Relaxed structures: P63/mcm Ta5N6(0001) on P-31m PbSb2O6(11-20)

2 cells of Ta5N6(0001) on 1 of PbSb2O6(11-20), with [11-20] along [0001]; the film is strained by +3.4% and +2.7% in the plane and −2.2% along its normal. The learned potential PET-MAD placed the film on the substrate, for up to three pairs of terminations. DFT then relaxed up to 6 Å on each side of the interface, with the rest of the substrate held and the rest of the film rigid, and the same atoms of each slab alone.

The interface (36 N, 42 O, 7 Pb, 14 Sb and 30 Ta atoms), relaxed in r2SCAN+rVV10:
129
Lattice="5.35 0 0 0 9.2028 0 0 0 48" pbc="T T F"
O 1.785 1.717 6.902
O 1.784 7.479 6.903
O 1.298 4.598 7.451
Pb 0.466 9.198 7.732
Sb 2.427 3.071 8.019
Sb 2.428 6.126 8.018
O 3.711 4.598 8.229
O 3.759 1.905 8.996
O 3.759 7.292 8.996
O 1.495 2.875 9.743
O 1.492 6.325 9.742
O 1.617 9.201 9.9
Sb 2.703 1.546 10.634
Pb 5.281 4.601 10.609
Sb 2.702 7.654 10.633
O 3.78 9.201 11.27
O 3.801 2.847 11.676
O 3.798 6.353 11.675
O 1.569 1.746 12.291
O 1.569 7.457 12.291
O 1.569 4.601 12.658
Pb 0 0 13.299
Sb 2.675 3.068 13.299
Sb 2.675 6.135 13.299
O 3.781 4.601 13.94
O 3.781 1.746 14.307
O 3.781 7.457 14.307
O 1.569 2.856 14.948
O 1.569 6.347 14.948
O 1.569 0 15.315
Sb 2.675 1.534 15.956
Pb 0 4.601 15.956
Sb 2.675 7.669 15.956
O 3.781 0 16.597
O 3.781 2.856 16.964
O 3.781 6.347 16.964
O 1.569 1.746 17.605
O 1.569 7.457 17.605
O 1.569 4.601 17.972
Pb 0 0 18.613
Sb 2.675 3.068 18.613
Sb 2.675 6.135 18.613
O 3.781 4.601 19.253
O 3.777 7.448 19.621
O 3.753 1.77 19.667
O 1.547 6.323 20.24
O 1.546 2.921 20.255
O 1.552 0 20.588
Sb 2.643 7.657 21.238
Sb 2.59 1.57 21.28
Pb 5.286 4.643 21.386
O 3.734 0.016 21.864
O 3.718 2.769 22.422
O 3.66 6.437 22.374
O 1.341 7.467 22.749
O 1.356 1.766 22.791
O 1.729 4.612 23.494
Pb 0.046 0.002 23.581
Sb 2.681 3.003 24.113
Sb 2.41 6.404 24.108
O 2.412 9.12 24.708
O 4.257 4.224 24.769
O 0.473 6.522 25.097
Ta 5.011 5.265 26.155
Ta 2.323 0.374 26.454
N 1.26 5.013 27.444
N 3.994 0.399 27.492
N 1.449 1.891 27.476
N 4.135 6.5 27.493
N 1.433 8.184 27.522
N 4.092 3.611 27.55
Ta 0.409 0.464 28.735
Ta 3.25 2.044 28.727
Ta 0.484 3.422 28.663
Ta 3.099 5.047 28.692
Ta 0.554 6.603 28.726
Ta 3.19 7.999 28.753
N 1.36 5.001 30.032
N 4.04 0.404 30.069
N 1.409 1.965 30.054
N 4.053 3.524 30.085
N 4.092 6.559 30.064
N 1.361 8.133 30.078
Ta 2.287 0.445 31.148
Ta 4.943 5.022 31.145
Ta 2.258 3.512 31.219
Ta 4.962 8.1 31.279
N 0.519 0.39 32.486
N 3.105 1.967 32.49
N 0.516 3.549 32.486
N 3.194 4.992 32.486
N 0.43 6.568 32.49
N 3.191 8.15 32.486
Ta 4.085 0.481 33.807
Ta 1.314 1.969 33.805
Ta 4.087 3.456 33.804
Ta 1.41 5.082 33.807
Ta 3.989 6.571 33.805
Ta 1.412 8.057 33.804
N 0.517 0.389 35.122
N 3.106 1.969 35.121
N 0.517 3.548 35.125
N 3.192 4.99 35.122
N 0.43 6.571 35.121
N 3.192 8.149 35.125
Ta 2.267 0.432 36.349
Ta 4.942 5.034 36.349
Ta 2.271 3.501 36.395
Ta 4.946 8.102 36.395
N 4.002 0.414 37.591
N 1.42 1.931 37.596
N 4.062 3.555 37.593
N 1.327 5.016 37.591
N 4.095 6.532 37.596
N 1.387 8.157 37.593
Ta 0.393 0.448 38.892
Ta 3.225 2.035 38.891
Ta 0.521 3.413 38.89
Ta 3.068 5.049 38.892
Ta 0.55 6.636 38.891
Ta 3.196 8.015 38.89
N 3.987 0.421 40.211
N 1.427 1.913 40.214
N 4.079 3.56 40.207
N 1.312 5.022 40.211
N 4.102 6.515 40.214
N 1.404 8.161 40.207
Ta 2.274 0.428 41.064
Ta 4.949 5.029 41.064

The strained slab of P63/mcm Ta5N6(0001) alone (36 N and 30 Ta atoms), relaxed in r2SCAN+rVV10:
66
Lattice="5.35 0 0 0 9.2028 0 0 0 28" pbc="T T F"
Ta 2.275 0.439 6.739
Ta 4.95 5.041 6.739
N 4.001 0.418 7.603
N 1.426 1.936 7.604
N 4.066 3.562 7.604
N 1.326 5.019 7.603
N 4.101 6.537 7.604
N 1.391 8.164 7.604
Ta 0.395 0.461 8.913
Ta 3.234 2.034 8.913
Ta 0.514 3.412 8.914
Ta 3.07 5.062 8.913
Ta 0.559 6.636 8.913
Ta 3.189 8.013 8.914
N 4.014 0.402 10.225
N 1.449 1.955 10.227
N 4.047 3.564 10.229
N 1.339 5.004 10.225
N 4.124 6.557 10.227
N 1.372 8.165 10.229
Ta 2.286 0.436 11.396
Ta 4.961 5.037 11.396
Ta 2.274 3.518 11.5
Ta 4.949 8.12 11.5
N 0.522 0.397 12.681
N 3.108 1.973 12.685
N 0.519 3.555 12.682
N 3.197 4.998 12.681
N 0.433 6.575 12.685
N 3.194 8.157 12.682
Ta 4.088 0.487 14.002
Ta 1.317 1.976 14.001
Ta 4.09 3.462 13.999
Ta 1.413 5.089 14.002
Ta 3.992 6.577 14.001
Ta 1.415 8.064 13.999
N 0.52 0.395 15.317
N 3.109 1.976 15.316
N 0.521 3.554 15.32
N 3.195 4.997 15.317
N 0.434 6.577 15.316
N 3.196 8.156 15.32
Ta 2.271 0.439 16.544
Ta 4.946 5.04 16.544
Ta 2.274 3.507 16.59
Ta 4.949 8.108 16.59
N 4.006 0.421 17.786
N 1.423 1.937 17.791
N 4.065 3.562 17.788
N 1.331 5.022 17.786
N 4.098 6.539 17.791
N 1.39 8.163 17.788
Ta 0.397 0.454 19.087
Ta 3.228 2.041 19.086
Ta 0.524 3.42 19.085
Ta 3.072 5.056 19.087
Ta 0.553 6.643 19.086
Ta 3.199 8.021 19.085
N 3.991 0.427 20.406
N 1.43 1.92 20.409
N 4.082 3.567 20.402
N 1.316 5.029 20.406
N 4.105 6.521 20.409
N 1.407 8.168 20.402
Ta 2.277 0.434 21.259
Ta 4.952 5.036 21.259
